Relaxed surfaces of CuPt2Hg2 (Cmmm)

Miller indices refer to the conventional cell with roughly a = 2.9 Å, b = 18.8 Å, c = 3.0 Å. A slab's termination, or an adsorbate's site, needn't be the most stable one. Unless it was free, the lattice is the bulk crystal's, which may come from another functional.

A (010) slab (1 Cu, 2 Hg and 2 Pt atoms), relaxed in RPBE:
5
Lattice="3.0064 0 0 0 3.0821 0 0 0 21.3168" pbc="T T F"
Hg 0 0 7.102
Pt 1.503 1.541 9.108
Cu 0 0 10.658
Pt 1.503 1.541 12.209
Hg 0 0 14.215

A (010) slab with O added as an adsorbate (4 Cu, 8 Hg, 1 O and 8 Pt atoms), relaxed in RPBE with the first 12 atoms held:
21
Lattice="0 6.1641 0 -6.0129 -3.0821 0 0 0 21.3168" pbc="T T F"
Hg -3.006 0 5.852
Hg 0 0 5.852
Hg -3.006 3.082 5.852
Hg 0 3.082 5.852
Pt -4.51 -1.541 7.858
Pt -4.51 1.541 7.858
Pt -1.503 1.541 7.858
Pt -1.503 4.623 7.858
Cu -3.006 0 9.408
Cu 0 0 9.408
Cu -3.006 3.082 9.408
Cu 0 3.082 9.408
Pt -4.511 -1.549 10.873
Pt -4.52 1.558 10.935
Pt -1.493 1.577 10.976
Pt -1.489 4.589 10.991
Hg -3.028 0.11 12.855
Hg -5.94 -0.259 13.024
Hg -3.023 3.18 12.976
Hg -0.133 5.846 13.016
O -4.802 -2.186 14.199

A (010) slab with O added as an adsorbate (4 Cu, 8 Hg, 1 O and 8 Pt atoms), relaxed in RPBE with the first 12 atoms held:
21
Lattice="0 6.1641 0 -6.0129 -3.0821 0 0 0 21.3168" pbc="T T F"
Hg -3.006 0 5.852
Hg 0 0 5.852
Hg -3.006 3.082 5.852
Hg 0 3.082 5.852
Pt -4.51 -1.541 7.858
Pt -4.51 1.541 7.858
Pt -1.503 1.541 7.858
Pt -1.503 4.623 7.858
Cu -3.006 0 9.408
Cu 0 0 9.408
Cu -3.006 3.082 9.408
Cu 0 3.082 9.408
Pt -4.51 -1.541 10.852
Pt -4.51 1.541 10.947
Pt -1.514 1.541 10.988
Pt -1.492 4.623 10.988
Hg -2.999 0.014 12.936
Hg -2.999 3.068 12.936
Hg -0.007 3.097 12.936
Hg -0.007 6.15 12.936
O -4.51 -1.541 14.016

A (010) slab with O2H added as an adsorbate (4 Cu, 1 H, 8 Hg, 2 O and 8 Pt atoms), relaxed in RPBE with the first 12 atoms held:
23
Lattice="0 6.1641 0 -6.0129 -3.0821 0 0 0 21.3168" pbc="T T F"
Hg -3.006 0 5.852
Hg 0 0 5.852
Hg -3.006 3.082 5.852
Hg 0 3.082 5.852
Pt -4.51 -1.541 7.858
Pt -4.51 1.541 7.858
Pt -1.503 1.541 7.858
Pt -1.503 4.623 7.858
Cu -3.006 0 9.408
Cu 0 0 9.408
Cu -3.006 3.082 9.408
Cu 0 3.082 9.408
Pt -1.503 1.508 10.946
Pt -1.503 4.656 10.947
Pt -4.506 -1.541 10.96
Pt -4.513 1.542 10.96
Hg -3.091 -0.009 12.941
Hg -5.928 3.072 12.942
Hg -2.966 3.076 12.905
Hg -0.04 3.075 12.904
O -1.502 0.225 14.716
O -1.505 5.302 15.713
H -1.482 -0.327 16.529
